Relaxed surfaces of Sc4ZnS2 (Cmcm)

Miller indices refer to the conventional cell with roughly a = 3.7 Å, b = 12.0 Å, c = 12.6 Å. A slab's termination, or an adsorbate's site, needn't be the most stable one. Unless it was free, the lattice is the bulk crystal's, which may come from another functional.

A (001) slab (8 S, 16 Sc and 4 Zn atoms), relaxed in r2SCAN with the first 10 atoms held:
28
Lattice="6.2459 0 0 -2.1421 6.9949 0 0 0 27.4416" pbc="T T F"
Sc 2.09 2.553 12.931
Sc 1.019 6.05 12.931
S 4.157 1.273 13.721
S 3.086 4.77 13.721
Sc 0 0 14.459
Sc -1.071 3.497 14.459
S 1.018 2.224 15.197
S -0.053 5.722 15.197
Sc 3.085 0.945 15.987
Sc 2.014 4.442 15.987
S 0.777 2.177 7.455
Sc -0.011 0.131 8.627
Sc 5.202 3.385 8.646
S 3.076 4.801 8.722
S 4.012 1.198 8.847
Sc 2.048 2.605 9.591
Sc 1.037 6.001 9.788
Zn 1.249 0.426 11.331
Sc 4.887 1.459 11.326
Sc 3.88 5.05 11.277
Zn 0.151 3.828 11.351
Zn 3.083 6.656 17.311
Zn 4.1 3.197 17.429
Sc 0.386 2.024 17.624
Sc -0.588 5.568 17.798
Sc 3.512 0.991 19.029
Sc 2.382 4.661 19.058
S 0.553 5.929 20.105
